Relaxed structures: WNi8

Films of WNi8 with (001) faces were cut to different thicknesses. Each has the bulk's composition, and bare surfaces. The in-plane lattice was held at the bulk's, and all atoms relaxed.

The (001) surface of WNi8 (I4/mmm), 3.5 Å film, relaxed in r2SCAN (VASP):
18
Lattice="7.4676 0 0 0 7.4676 0 0 0 14.7638" pbc="T T F"
Ni 1.29 1.29 6.5
Ni 6.178 1.29 6.5
Ni 1.29 6.178 6.5
Ni 6.178 6.178 6.5
Ni 3.734 1.28 6.574
Ni 1.28 3.734 6.574
Ni 6.187 3.734 6.574
Ni 3.734 6.187 6.574
W 3.734 3.734 6.751
W 0 0 8.012
Ni 2.453 0 8.19
Ni 5.014 0 8.19
Ni 0 2.453 8.19
Ni 0 5.014 8.19
Ni 2.444 2.444 8.264
Ni 5.024 2.444 8.264
Ni 2.444 5.024 8.264
Ni 5.024 5.024 8.264

The (001) surface of WNi8 (I4/mmm), 3.5 Å film, relaxed in PBEsol (VASP):
18
Lattice="7.4428 0 0 0 7.4428 0 0 0 14.7638" pbc="T T F"
Ni 1.284 1.284 6.509
Ni 6.159 1.284 6.509
Ni 1.284 6.159 6.509
Ni 6.159 6.159 6.509
Ni 3.721 1.272 6.574
Ni 1.272 3.721 6.574
Ni 6.17 3.721 6.574
Ni 3.721 6.17 6.574
W 3.721 3.721 6.737
W 0 0 8.027
Ni 2.449 0 8.19
Ni 4.994 0 8.19
Ni 0 2.449 8.19
Ni 0 4.994 8.19
Ni 2.438 2.438 8.255
Ni 5.005 2.438 8.255
Ni 2.438 5.005 8.255
Ni 5.005 5.005 8.255

The (001) surface of WNi8 (I4/mmm), 5.3 Å film, relaxed in r2SCAN (VASP):
27
Lattice="7.4676 0 0 0 7.4676 0 0 0 16.5275" pbc="T T F"
Ni 1.256 1.256 6.522
Ni 6.212 1.256 6.522
Ni 1.256 6.212 6.522
Ni 6.212 6.212 6.522
Ni 3.734 1.279 6.561
Ni 1.279 3.734 6.561
W 3.734 3.734 6.562
Ni 6.189 3.734 6.561
Ni 3.734 6.189 6.561
W 0 0 8.264
Ni 2.496 0 8.264
Ni 4.971 0 8.264
Ni 0 2.496 8.264
Ni 2.48 2.48 8.264
Ni 4.988 2.48 8.264
Ni 0 4.971 8.264
Ni 2.48 4.988 8.264
Ni 4.988 4.988 8.264
Ni 1.256 1.256 10.005
Ni 3.734 1.279 9.966
Ni 6.212 1.256 10.005
Ni 1.279 3.734 9.966
W 3.734 3.734 9.965
Ni 6.189 3.734 9.966
Ni 1.256 6.212 10.005
Ni 3.734 6.189 9.966
Ni 6.212 6.212 10.005

The (001) surface of WNi8 (I4/mmm), 5.3 Å film, relaxed in PBEsol (VASP):
27
Lattice="7.4428 0 0 0 7.4428 0 0 0 16.5275" pbc="T T F"
Ni 1.253 1.253 6.529
Ni 6.189 1.253 6.529
Ni 1.253 6.189 6.529
Ni 6.189 6.189 6.529
Ni 3.721 1.271 6.565
Ni 1.271 3.721 6.565
W 3.721 3.721 6.565
Ni 6.172 3.721 6.565
Ni 3.721 6.172 6.565
W 0 0 8.264
Ni 2.487 0 8.264
Ni 4.956 0 8.264
Ni 0 2.487 8.264
Ni 2.472 2.472 8.264
Ni 4.971 2.472 8.264
Ni 0 4.956 8.264
Ni 2.472 4.971 8.264
Ni 4.971 4.971 8.264
Ni 1.253 1.253 9.999
Ni 3.721 1.271 9.962
Ni 6.189 1.253 9.999
Ni 1.271 3.721 9.962
W 3.721 3.721 9.962
Ni 6.172 3.721 9.962
Ni 1.253 6.189 9.999
Ni 3.721 6.172 9.962
Ni 6.189 6.189 9.999

The (001) surface of WNi8 (I4/mmm), 7.1 Å film, relaxed in r2SCAN (VASP):
36
Lattice="7.4676 0 0 0 7.4676 0 0 0 18.2913" pbc="T T F"
Ni 1.272 1.272 6.517
Ni 6.196 1.272 6.517
Ni 1.272 6.196 6.517
Ni 6.196 6.196 6.517
Ni 3.734 1.278 6.566
Ni 1.278 3.734 6.566
W 3.734 3.734 6.589
Ni 6.189 3.734 6.566
Ni 3.734 6.189 6.566
W 0 0 8.162
Ni 2.501 0 8.254
Ni 4.967 0 8.254
Ni 0 2.501 8.254
Ni 2.487 2.487 8.264
Ni 4.981 2.487 8.264
Ni 0 4.967 8.254
Ni 2.487 4.981 8.264
Ni 4.981 4.981 8.264
Ni 1.247 1.247 10.027
Ni 3.734 1.233 10.038
Ni 6.221 1.247 10.027
Ni 1.233 3.734 10.038
Ni 6.235 3.734 10.038
Ni 1.247 6.221 10.027
Ni 3.734 6.235 10.038
Ni 6.221 6.221 10.027
W 3.734 3.734 10.129
W 0 0 11.702
Ni 2.455 0 11.726
Ni 5.012 0 11.726
Ni 0 2.455 11.726
Ni 0 5.012 11.726
Ni 2.462 2.462 11.774
Ni 5.006 2.462 11.774
Ni 2.462 5.006 11.774
Ni 5.006 5.006 11.774

The (001) surface of WNi8 (I4/mmm), 7.1 Å film, relaxed in PBEsol (VASP):
36
Lattice="7.4428 0 0 0 7.4428 0 0 0 18.2913" pbc="T T F"
Ni 1.268 1.268 6.528
Ni 6.175 1.268 6.528
Ni 1.268 6.175 6.528
Ni 6.175 6.175 6.528
Ni 3.721 1.272 6.572
Ni 1.272 3.721 6.572
W 3.721 3.721 6.594
Ni 6.171 3.721 6.572
Ni 3.721 6.171 6.572
W 0 0 8.172
Ni 2.491 0 8.257
Ni 4.951 0 8.257
Ni 0 2.491 8.257
Ni 2.479 2.479 8.266
Ni 4.964 2.479 8.266
Ni 0 4.951 8.257
Ni 2.479 4.964 8.266
Ni 4.964 4.964 8.266
Ni 1.243 1.243 10.025
Ni 3.721 1.23 10.035
Ni 6.2 1.243 10.025
Ni 1.23 3.721 10.035
Ni 6.213 3.721 10.035
Ni 1.243 6.2 10.025
Ni 3.721 6.213 10.035
Ni 6.2 6.2 10.025
W 3.721 3.721 10.12
W 0 0 11.697
Ni 2.449 0 11.719
Ni 4.993 0 11.719
Ni 0 2.449 11.719
Ni 0 4.993 11.719
Ni 2.454 2.454 11.763
Ni 4.989 2.454 11.763
Ni 2.454 4.989 11.763
Ni 4.989 4.989 11.763
